Relaxed structures from a DFT study of the Si vacancy at the Si core of the Lomer edge dislocation in SiC (F-43m)

They can include metastable forms and reference structures, such as a clean host or a free molecule. Learned potentials proposed many of the starting structures, and made any amorphous part.

The defect in the dipole's cell (C280Si279, charge +2, net moment 0.1 μB), relaxed in r2SCAN:
559
Lattice="15.3561 -15.482 -1.5404 15.3562 15.482 1.5401 0 0 12.3218" pbc="T T T"
Si 15.316 -13.822 0.001
C 13.914 -12.654 0
C 16.969 -12.728 0
Si 15.75 -9.402 -0.001
Si 18.833 -9.449 -0.003
Si 12.738 -9.322 0
Si 9.727 -9.209 0
C 20.432 -8.355 -0.001
C 14.276 -8.267 -0.001
C 17.316 -8.311 -0.003
C 8.186 -8.194 0
C 11.269 -8.207 -0.001
Si 6.647 -5.155 -0.005
Si 9.717 -5.157 -0.005
Si 12.734 -5.074 -0.001
Si 15.735 -4.995 0.001
Si 18.822 -4.952 -0.001
Si 21.966 -4.88 0
Si 25.12 -4.879 0
C 8.182 -4.155 -0.013
C 5.175 -4.059 0.004
C 11.188 -4.054 -0.001
C 14.164 -3.91 0.002
C 17.213 -3.862 -0.001
C 20.338 -3.791 -0.001
C 26.747 -3.79 0
C 23.542 -3.692 0
Si 7.039 -1.017 0.034
Si 9.328 -1.013 0.025
Si 4.179 -0.68 0.001
Si 12.193 -0.666 0.008
Si 1.128 -0.584 0.001
Si 15.247 -0.581 0.001
Si 18.352 -0.516 -0.001
Si 28.734 -0.517 0.001
Si 21.547 -0.367 -0.001
Si 25.539 -0.367 0
C 15.067 -14.906 1.541
Si 14.074 -11.566 1.541
Si 17.124 -11.634 1.54
C 18.76 -10.563 1.54
C 15.664 -10.492 1.54
C 12.675 -10.376 1.54
Si 8.185 -7.182 1.539
Si 11.27 -7.185 1.538
Si 14.288 -7.199 1.539
Si 17.329 -7.2 1.54
Si 20.436 -7.205 1.54
Si 23.543 -7.205 1.54
C 6.642 -6.169 1.537
C 9.729 -6.169 1.536
C 12.775 -6.117 1.539
C 15.789 -6.087 1.54
C 18.867 -6.077 1.54
C 21.987 -6.036 1.54
Si 8.185 -3.168 1.54
Si 5.249 -3.015 1.543
Si 11.124 -3.013 1.544
Si 14.041 -2.822 1.541
Si 17.096 -2.76 1.54
Si 20.255 -2.668 1.54
Si 26.832 -2.667 1.541
Si 23.543 -2.539 1.54
C 9.605 -2.045 1.54
C 3.931 -1.757 1.541
C 12.444 -1.755 1.539
C 15.463 -1.669 1.539
C 18.557 -1.611 1.539
C 28.528 -1.61 1.541
C 21.769 -1.48 1.539
C 25.316 -1.479 1.541
Si 6.238 1.447 1.55
Si 10.139 1.448 1.547
Si 3.051 1.597 1.541
Si 13.325 1.604 1.542
Si 16.415 1.663 1.54
Si 19.436 1.756 1.539
Si 27.65 1.755 1.541
Si 22.254 2.081 1.539
Si 24.832 2.08 1.541
C 8.189 2.415 1.543
C 4.781 2.657 1.543
C 11.595 2.66 1.541
C 14.762 2.758 1.54
C 17.815 2.83 1.54
C 20.703 3.046 1.54
C 26.383 3.045 1.54
C 23.543 3.321 1.54
Si 6.623 5.948 1.541
Si 9.753 5.952 1.541
Si 12.902 6.043 1.541
Si 15.981 6.085 1.54
Si 18.992 6.162 1.54
Si 22.001 6.273 1.54
C 8.187 7.113 1.54
C 11.299 7.132 1.54
C 14.417 7.178 1.54
C 17.454 7.217 1.54
C 20.46 7.276 1.54
Si 18.99 10.408 1.541
Si 12.909 10.534 1.541
Si 15.996 10.492 1.541
C 14.515 11.623 1.541
C 17.563 11.576 1.541
C 6.77 -2.046 1.558
Si 15.316 -13.822 3.081
C 13.914 -12.654 3.081
C 16.969 -12.728 3.081
Si 15.749 -9.401 3.081
Si 18.833 -9.449 3.083
Si 12.737 -9.32 3.081
Si 9.727 -9.208 3.081
C 20.432 -8.355 3.081
C 14.275 -8.266 3.08
C 17.316 -8.311 3.082
C 8.186 -8.192 3.081
C 11.267 -8.204 3.08
Si 6.649 -5.159 3.081
Si 9.724 -5.159 3.08
Si 12.735 -5.073 3.08
Si 15.734 -4.993 3.08
Si 18.821 -4.951 3.08
Si 21.966 -4.88 3.08
Si 25.12 -4.879 3.081
C 8.188 -4.173 3.08
C 5.176 -4.059 3.081
C 11.197 -4.057 3.08
C 14.164 -3.906 3.08
C 17.214 -3.861 3.08
C 20.338 -3.791 3.08
C 26.747 -3.789 3.081
C 23.542 -3.692 3.08
Si 7.037 -1.03 3.081
Si 9.338 -1.033 3.08
Si 4.179 -0.676 3.081
Si 12.197 -0.672 3.08
Si 1.127 -0.583 3.081
Si 15.248 -0.581 3.08
Si 18.353 -0.516 3.08
Si 28.734 -0.517 3.081
Si 21.547 -0.367 3.08
Si 25.539 -0.367 3.081
C 5.899 0.384 3.081
C 10.478 0.382 3.08
C 2.8 0.515 3.081
C 13.575 0.518 3.08
C 16.663 0.577 3.08
C 19.76 0.673 3.08
C 27.326 0.672 3.081
C 22.727 1.066 3.08
C 24.358 1.066 3.081
Si 8.189 3.587 3.08
Si 4.908 3.766 3.081
Si 11.468 3.77 3.08
Si 14.606 3.853 3.08
Si 17.656 3.918 3.08
Si 20.608 4.097 3.08
Si 26.478 4.096 3.081
Si 23.543 4.285 3.081
C 6.597 4.785 3.08
C 9.779 4.788 3.08
C 12.971 4.924 3.081
C 16.067 4.993 3.081
C 19.055 5.108 3.081
C 22.013 5.269 3.081
C 25.073 5.269 3.081
Si 11.295 8.281 3.081
Si 14.404 8.29 3.081
Si 17.441 8.285 3.081
Si 20.458 8.298 3.079
C 9.742 9.448 3.081
C 12.863 9.408 3.081
C 15.942 9.4 3.081
C 18.952 9.364 3.081
Si 14.635 12.723 3.081
Si 17.689 12.659 3.081
C 16.267 13.813 3.081
C 15.069 -14.906 4.621
Si 14.076 -11.567 4.621
Si 17.129 -11.639 4.624
C 18.769 -10.575 4.627
C 15.668 -10.495 4.622
C 12.676 -10.376 4.62
Si 8.185 -7.182 4.622
Si 11.27 -7.185 4.623
Si 14.288 -7.199 4.621
Si 17.328 -7.198 4.621
Si 20.437 -7.205 4.621
Si 23.543 -7.205 4.62
C 6.642 -6.169 4.624
C 9.729 -6.169 4.624
C 12.775 -6.117 4.621
C 15.788 -6.086 4.62
C 18.867 -6.077 4.621
C 21.987 -6.035 4.621
Si 8.185 -3.168 4.621
Si 5.249 -3.015 4.619
Si 11.124 -3.013 4.616
Si 14.041 -2.821 4.618
Si 17.096 -2.76 4.62
Si 20.255 -2.668 4.62
Si 26.832 -2.667 4.621
Si 23.543 -2.538 4.621
C 6.77 -2.046 4.604
C 9.605 -2.045 4.62
C 3.931 -1.757 4.621
C 12.444 -1.755 4.621
C 15.462 -1.669 4.62
C 18.557 -1.611 4.62
C 28.528 -1.61 4.621
C 21.769 -1.479 4.62
C 25.316 -1.479 4.621
Si 6.237 1.447 4.612
Si 10.139 1.448 4.614
Si 3.05 1.597 4.622
Si 13.325 1.604 4.618
Si 16.415 1.663 4.62
Si 19.436 1.756 4.62
Si 27.65 1.755 4.621
Si 22.254 2.081 4.62
Si 24.832 2.08 4.622
C 8.189 2.415 4.618
C 4.781 2.657 4.619
C 11.595 2.661 4.619
C 14.762 2.758 4.621
C 17.816 2.83 4.62
C 20.703 3.045 4.62
C 26.383 3.045 4.621
C 23.543 3.32 4.621
Si 6.623 5.948 4.62
Si 9.753 5.952 4.62
Si 12.902 6.043 4.621
Si 15.981 6.085 4.621
Si 18.993 6.163 4.621
Si 22.001 6.275 4.621
C 8.187 7.113 4.621
C 11.299 7.131 4.621
C 14.417 7.178 4.621
C 17.454 7.217 4.622
C 20.462 7.278 4.621
Si 18.994 10.409 4.621
Si 12.909 10.534 4.621
Si 15.997 10.492 4.621
C 14.516 11.623 4.622
C 17.566 11.577 4.621
Si 7.039 -1.017 6.127
Si 9.328 -1.013 6.136
C 5.9 0.386 6.143
Si 15.322 -13.823 6.162
C 13.919 -12.656 6.161
C 16.981 -12.735 6.163
Si 18.835 -9.45 6.163
Si 15.751 -9.402 6.162
Si 12.739 -9.322 6.161
Si 9.728 -9.209 6.161
C 20.434 -8.357 6.161
C 14.277 -8.268 6.161
C 17.318 -8.311 6.161
C 8.186 -8.194 6.161
C 11.269 -8.207 6.161
Si 6.647 -5.155 6.166
Si 9.717 -5.158 6.166
Si 12.734 -5.074 6.161
Si 15.735 -4.995 6.159
Si 18.822 -4.951 6.16
Si 21.966 -4.88 6.161
Si 25.12 -4.879 6.161
C 8.182 -4.156 6.174
C 5.175 -4.058 6.158
C 11.188 -4.054 6.161
C 14.163 -3.91 6.157
C 17.213 -3.861 6.16
C 20.338 -3.791 6.16
C 26.747 -3.79 6.161
C 23.542 -3.692 6.161
Si 4.179 -0.68 6.161
Si 12.193 -0.666 6.152
Si 1.128 -0.584 6.162
Si 15.247 -0.58 6.158
Si 18.352 -0.516 6.16
Si 28.735 -0.517 6.162
Si 21.547 -0.367 6.16
Si 25.539 -0.367 6.162
C 10.474 0.39 6.16
C 2.803 0.513 6.161
C 13.572 0.519 6.161
C 16.661 0.577 6.161
C 19.759 0.673 6.16
C 27.327 0.673 6.161
C 22.727 1.066 6.16
C 24.359 1.066 6.162
Si 8.188 3.591 6.153
Si 4.922 3.748 6.164
Si 11.465 3.769 6.158
Si 14.604 3.853 6.16
Si 17.655 3.918 6.16
Si 20.607 4.097 6.16
Si 26.479 4.096 6.161
Si 23.543 4.285 6.161
C 6.599 4.782 6.161
C 9.778 4.788 6.16
C 12.969 4.923 6.161
C 16.065 4.992 6.162
C 19.054 5.107 6.161
C 22.013 5.269 6.16
C 25.074 5.269 6.161
Si 11.295 8.281 6.161
Si 14.404 8.289 6.162
Si 17.441 8.285 6.162
Si 20.458 8.298 6.162
C 9.742 9.448 6.161
C 12.863 9.408 6.162
C 15.942 9.4 6.162
C 18.952 9.364 6.162
Si 14.635 12.723 6.162
Si 17.689 12.659 6.162
C 16.267 13.813 6.161
C 6.749 -2.073 7.585
C 15.08 -14.908 7.702
Si 14.078 -11.568 7.702
Si 17.132 -11.64 7.701
C 18.773 -10.576 7.701
C 15.67 -10.496 7.701
C 12.678 -10.378 7.701
Si 8.184 -7.185 7.701
Si 11.27 -7.189 7.701
Si 14.288 -7.2 7.701
Si 17.329 -7.198 7.701
Si 20.437 -7.206 7.701
Si 23.543 -7.206 7.701
C 6.639 -6.172 7.702
C 9.73 -6.174 7.702
C 12.775 -6.118 7.701
C 15.788 -6.086 7.7
C 18.867 -6.077 7.7
C 21.988 -6.035 7.701
Si 8.166 -3.15 7.733
Si 5.23 -3.012 7.707
Si 11.126 -3.029 7.697
Si 14.05 -2.834 7.695
Si 17.098 -2.762 7.7
Si 20.255 -2.668 7.7
Si 26.831 -2.667 7.702
Si 23.543 -2.539 7.701
C 9.584 -2.02 7.702
C 3.918 -1.761 7.7
C 12.441 -1.768 7.69
C 15.459 -1.67 7.699
C 18.556 -1.611 7.7
C 28.528 -1.611 7.702
C 21.769 -1.48 7.701
C 25.316 -1.479 7.702
Si 6.295 1.387 7.693
Si 10.091 1.479 7.67
Si 3.065 1.585 7.706
Si 13.309 1.607 7.693
Si 16.41 1.664 7.699
Si 19.434 1.757 7.7
Si 27.652 1.755 7.702
Si 22.254 2.081 7.7
Si 24.833 2.081 7.702
C 8.2 2.411 7.69
C 4.809 2.619 7.714
C 11.579 2.657 7.7
C 14.752 2.756 7.702
C 17.812 2.829 7.701
C 20.701 3.045 7.701
C 26.385 3.045 7.701
C 23.543 3.32 7.701
Si 6.625 5.946 7.701
Si 9.752 5.951 7.7
Si 12.9 6.042 7.701
Si 15.98 6.085 7.702
Si 18.991 6.162 7.701
Si 22.001 6.273 7.701
C 8.187 7.112 7.701
C 11.298 7.131 7.701
C 14.416 7.177 7.702
C 17.453 7.217 7.702
C 20.46 7.276 7.701
Si 18.99 10.408 7.702
Si 12.909 10.534 7.702
Si 15.996 10.492 7.702
C 14.515 11.623 7.702
C 17.563 11.576 7.701
Si 15.322 -13.823 9.242
C 13.92 -12.656 9.241
C 16.981 -12.735 9.239
Si 18.835 -9.451 9.239
Si 15.752 -9.402 9.24
Si 12.739 -9.323 9.241
Si 9.728 -9.21 9.241
C 20.434 -8.357 9.24
C 14.277 -8.268 9.24
C 17.318 -8.312 9.24
C 8.186 -8.195 9.241
C 11.269 -8.208 9.241
Si 6.641 -5.16 9.241
Si 9.717 -5.166 9.241
Si 12.734 -5.077 9.241
Si 15.735 -4.995 9.24
Si 18.822 -4.951 9.24
Si 21.966 -4.88 9.241
Si 25.12 -4.879 9.241
C 8.182 -4.169 9.241
C 5.175 -4.054 9.242
C 11.187 -4.055 9.241
C 14.161 -3.909 9.241
C 17.213 -3.861 9.24
C 20.338 -3.791 9.241
C 26.747 -3.79 9.242
C 23.542 -3.692 9.241
Si 9.539 -1.114 9.241
Si 4.23 -0.714 9.242
Si 12.258 -0.734 9.241
Si 1.14 -0.588 9.242
Si 15.254 -0.59 9.241
Si 18.352 -0.518 9.24
Si 28.738 -0.518 9.242
Si 21.547 -0.367 9.24
Si 25.54 -0.367 9.242
C 5.903 0.335 9.242
C 2.839 0.5 9.242
C 10.32 0.453 9.241
C 13.549 0.527 9.241
C 16.655 0.579 9.241
C 19.757 0.673 9.241
C 27.331 0.672 9.242
C 22.727 1.066 9.241
C 24.36 1.066 9.242
Si 8.191 3.586 9.241
Si 4.926 3.743 9.242
Si 11.461 3.768 9.241
Si 14.601 3.852 9.241
Si 17.653 3.918 9.241
Si 20.606 4.097 9.241
Si 26.48 4.096 9.242
Si 23.543 4.285 9.241
C 6.603 4.777 9.241
C 9.776 4.786 9.241
C 12.966 4.921 9.241
C 16.063 4.991 9.242
C 19.053 5.106 9.241
C 22.012 5.268 9.241
C 25.074 5.268 9.241
Si 11.294 8.281 9.242
Si 14.403 8.289 9.242
Si 17.44 8.285 9.242
Si 20.456 8.295 9.241
C 9.742 9.448 9.242
C 12.863 9.408 9.242
C 15.941 9.399 9.242
C 18.951 9.364 9.242
Si 14.634 12.723 9.242
Si 17.684 12.658 9.242
C 16.265 13.812 9.241
Si 8.166 -3.149 10.749
C 15.069 -14.906 10.782
Si 14.077 -11.568 10.781
Si 17.129 -11.639 10.779
C 18.769 -10.575 10.775
C 15.668 -10.495 10.78
C 12.677 -10.377 10.781
Si 8.184 -7.185 10.781
Si 11.27 -7.189 10.781
Si 14.288 -7.2 10.781
Si 17.328 -7.198 10.78
Si 20.437 -7.206 10.781
Si 23.543 -7.205 10.782
C 6.639 -6.172 10.781
C 9.73 -6.174 10.78
C 12.775 -6.118 10.781
C 15.788 -6.086 10.781
C 18.867 -6.077 10.781
C 21.987 -6.035 10.781
Si 5.23 -3.012 10.777
Si 11.126 -3.029 10.785
Si 14.05 -2.835 10.786
Si 17.098 -2.762 10.781
Si 20.255 -2.668 10.781
Si 26.831 -2.667 10.782
Si 23.543 -2.538 10.781
C 9.584 -2.02 10.781
C 3.918 -1.761 10.784
C 12.441 -1.768 10.792
C 15.459 -1.67 10.782
C 18.556 -1.611 10.781
C 28.528 -1.611 10.782
C 21.769 -1.48 10.781
C 25.316 -1.479 10.782
Si 6.296 1.387 10.791
Si 10.091 1.479 10.812
Si 3.065 1.585 10.778
Si 13.309 1.607 10.789
Si 16.41 1.664 10.782
Si 19.434 1.757 10.781
Si 27.653 1.755 10.782
Si 22.254 2.081 10.78
Si 24.833 2.081 10.782
C 8.2 2.411 10.793
C 4.809 2.619 10.769
C 11.579 2.657 10.782
C 14.752 2.756 10.78
C 17.811 2.829 10.781
C 20.701 3.045 10.781
C 26.385 3.045 10.781
C 23.543 3.32 10.781
Si 6.625 5.946 10.782
Si 9.752 5.951 10.783
Si 12.9 6.042 10.782
Si 15.98 6.085 10.781
Si 18.991 6.162 10.781
Si 22 6.273 10.781
C 8.187 7.112 10.782
C 11.298 7.131 10.782
C 14.415 7.177 10.782
C 17.453 7.216 10.782
C 20.46 7.275 10.782
Si 18.991 10.409 10.782
Si 12.909 10.534 10.782
Si 15.995 10.491 10.782
C 14.514 11.623 10.782
C 17.563 11.575 10.782
C 6.748 -2.073 10.898
C 5.901 0.386 12.341
C 10.474 0.389 12.323
C 2.803 0.513 12.323
C 13.572 0.519 12.321
C 16.661 0.577 12.321
C 19.759 0.673 12.321
C 27.327 0.672 12.322
C 22.727 1.066 12.321
C 24.359 1.066 12.322
Si 8.188 3.591 12.33
Si 4.922 3.748 12.319
Si 11.465 3.769 12.324
Si 14.604 3.853 12.322
Si 17.654 3.918 12.321
Si 20.607 4.097 12.321
Si 26.479 4.096 12.322
Si 23.543 4.284 12.322
C 6.6 4.782 12.322
C 9.778 4.788 12.323
C 12.969 4.923 12.322
C 16.065 4.992 12.321
C 19.054 5.107 12.322
C 22.012 5.268 12.322
C 25.074 5.268 12.322
Si 11.295 8.281 12.322
Si 14.403 8.289 12.322
Si 17.44 8.285 12.322
Si 20.456 8.295 12.322
C 9.742 9.448 12.322
C 12.863 9.408 12.322
C 15.941 9.399 12.323
C 18.951 9.364 12.322
Si 14.634 12.723 12.323
Si 17.684 12.657 12.323
C 16.265 13.812 12.323
